Relaxed crystal structures

BaSnP2S6 (P21), relaxed in r2SCAN:
{"group": "P2_1", "cell": {"a": 6.737, "b": 7.881, "c": 9.596, "beta": 91.15}, "sites": [["Ba", "2a", 0.2069, 0, 0.0069], ["Sn", "2a", 0.3073, 0.727, 0.4999], ["P", "2a", 0.1952, 0.2988, 0.3252], ["P", "2a", 0.299, 0.5103, 0.1901], ["S", "2a", 0.0617, 0.7134, 0.7646], ["S", "2a", 0.0849, 0.6887, 0.2088], ["S", "2a", 0.1668, 0.402, 0.5173], ["S", "2a", 0.3208, 0.4149, -0.004], ["S", "2a", 0.4033, 0.1117, 0.3147], ["S", "2a", 0.4456, 0.0876, 0.7161]]}

TlSbP2S6 (P21), relaxed in r2SCAN:
{"group": "P2_1", "cell": {"a": 6.667, "b": 7.899, "c": 9.696, "beta": 91.47}, "sites": [["Tl", "2a", 0.1865, 0, 0.0112], ["Sb", "2a", 0.3214, 0.7009, 0.4812], ["P", "2a", 0.1947, 0.2935, 0.3282], ["P", "2a", 0.2999, 0.5049, 0.1932], ["S", "2a", 0.0678, 0.7111, 0.7486], ["S", "2a", 0.0933, 0.6868, 0.2277], ["S", "2a", 0.1757, 0.4069, 0.5212], ["S", "2a", 0.3311, 0.4192, 0.0049], ["S", "2a", 0.4066, 0.1049, 0.3281], ["S", "2a", 0.4431, 0.0781, 0.6985]]}

LiSbP2S6 (R3), relaxed in r2SCAN:
{"group": "R3", "cell": {"a": 6.279, "c": 20.366}, "sites": [["Sb", "3a", 0, 0, 0.013], ["Li", "3a", 0, 0, 0.6782], ["P", "3a", 0, 0, 0.4002], ["P", "3a", 0, 0, 0.2914], ["S", "9b", 0.3509, 0.3647, 0.0942], ["S", "9b", 0.344, -0.017, -0.0695]]}

LiGaP2S6 (R3), relaxed in r2SCAN:
{"group": "R3", "cell": {"a": 5.985, "c": 20.136}, "sites": [["Ga", "3a", 0, 0, 0], ["Li", "3a", 0, 0, 0.6665], ["P", "3a", 0, 0, 0.3875], ["P", "3a", 0, 0, 0.2787], ["S", "9b", 0.3144, 0.3288, 0.0795], ["S", "9b", 0.3135, -0.0146, -0.0797]]}

LiAsP2S6 (R3), relaxed in r2SCAN:
{"group": "R3", "cell": {"a": 6.101, "c": 20.293}, "sites": [["Li", "3a", 0, 0, 0], ["As", "3a", 0, 0, 0.3335], ["P", "3a", 0, 0, 0.6127], ["P", "3a", 0, 0, 0.7207], ["S", "9b", 0.0153, 0.3422, 0.2528], ["S", "9b", 0.0145, 0.6712, 0.414]]}

KAsP2S6 (P1), relaxed in r2SCAN:
{"group": "P1", "cell": {"a": 7.527, "b": 6.006, "c": 7.85, "alpha": 115.63, "beta": 92.93, "gamma": 115.31}, "sites": [["As", "1a", 0.085, 0.018, 0.027], ["K", "1a", 0.6885, 0.2751, -0.0294], ["P", "1a", 0.3801, 0.7626, 0.1845], ["P", "1a", 0.2888, 0.5372, 0.8548], ["S", "1a", 0.3753, 0.4477, 0.2417], ["S", "1a", 0.66, 0.0851, 0.3092], ["S", "1a", 0.1433, 0.8336, 0.2504], ["S", "1a", 0.2101, 0.7952, 0.7878], ["S", "1a", 1.0267, 0.166, 0.7695], ["S", "1a", 0.5188, 0.5304, 0.7511]]}

NaAsP2S6 (P1), relaxed in r2SCAN:
{"group": "P1", "cell": {"a": 6.563, "b": 6.033, "c": 7.843, "alpha": 115.39, "beta": 90.1, "gamma": 117.47}, "sites": [["As", "1a", 0.093, 0.02, 0.027], ["Na", "1a", 0.7319, 0.3378, 0.0248], ["P", "1a", 0.4329, 0.7806, 0.1887], ["P", "1a", 0.3365, 0.5513, 0.8655], ["S", "1a", 0.4224, 0.4736, 0.2544], ["S", "1a", 0.755, 0.1203, 0.2939], ["S", "1a", 0.1649, 0.8545, 0.2645], ["S", "1a", 0.2824, 0.8251, 0.799], ["S", "1a", 0.0234, 0.1824, 0.7879], ["S", "1a", 0.5959, 0.5055, 0.7609]]}

NaAsP2S6 (P1), relaxed in r2SCANh:
{"group": "P1", "cell": {"a": 6.623, "b": 5.996, "c": 7.865, "alpha": 115.42, "beta": 90.34, "gamma": 117.05}, "sites": [["As", "1a", 0.098, 0.0225, 0.027], ["Na", "1a", 0.7329, 0.3383, 0.0251], ["P", "1a", 0.4303, 0.7796, 0.1881], ["P", "1a", 0.3354, 0.5508, 0.8668], ["S", "1a", 0.4205, 0.4696, 0.2514], ["S", "1a", 0.7473, 0.1164, 0.2946], ["S", "1a", 0.1649, 0.8529, 0.2624], ["S", "1a", 0.2834, 0.8287, 0.8023], ["S", "1a", 0.026, 0.185, 0.7902], ["S", "1a", 0.5894, 0.5032, 0.7611]]}

CaGeP2S6 (P1), relaxed in r2SCAN:
{"group": "P1", "cell": {"a": 6.588, "b": 6.174, "c": 7.905, "alpha": 116.25, "beta": 91.34, "gamma": 116.83}, "sites": [["Ge", "1a", 0.093, 0.024, 0.036], ["Ca", "1a", 0.7325, 0.3229, 0.0136], ["P", "1a", 0.4396, 0.7805, 0.1876], ["P", "1a", 0.3331, 0.5486, 0.8618], ["S", "1a", 0.468, 0.5108, 0.2603], ["S", "1a", 0.7498, 0.1384, 0.2884], ["S", "1a", 0.1676, 0.8402, 0.2652], ["S", "1a", 0.2884, 0.815, 0.7936], ["S", "1a", 0.0227, 0.1853, 0.7717], ["S", "1a", 0.5973, 0.4967, 0.7703]]}

KSbP2S6 (P1), relaxed in r2SCAN:
{"group": "P1", "cell": {"a": 7.479, "b": 6.176, "c": 7.855, "alpha": 115.57, "beta": 93.38, "gamma": 116.95}, "sites": [["Sb", "1a", 0, 0, 0], ["K", "1a", 0.5913, 0.2105, -0.1316], ["P", "1a", 0.3166, 0.7416, 0.1346], ["P", "1a", 0.2073, 0.5055, 0.8011], ["S", "1a", 0.3503, 0.4602, 0.1954], ["S", "1a", 0.1081, 0.7331, 0.7289], ["S", "1a", 0.5932, 0.0927, 0.2485], ["S", "1a", 0.4428, 0.516, 0.6976], ["S", "1a", 0.0691, 0.7752, 0.2083], ["S", "1a", 0.9463, 0.1201, 0.7094]]}

NaAsP2S6 (P21), relaxed in r2SCAN:
{"group": "P2_1", "cell": {"a": 6.429, "b": 7.641, "c": 9.637, "beta": 93.69}, "sites": [["Na", "2a", 0.1725, 0, 0.0096], ["As", "2a", 0.3561, 0.6797, 0.4815], ["P", "2a", 0.191, 0.3011, 0.3152], ["P", "2a", 0.3152, 0.5117, 0.1817], ["S", "2a", 0.0675, 0.7047, 0.7751], ["S", "2a", 0.0975, 0.6967, 0.1859], ["S", "2a", 0.1596, 0.4258, 0.5064], ["S", "2a", 0.3918, 0.403, 0.0078], ["S", "2a", 0.4071, 0.0977, 0.3362], ["S", "2a", 0.4296, 0.0809, 0.684]]}
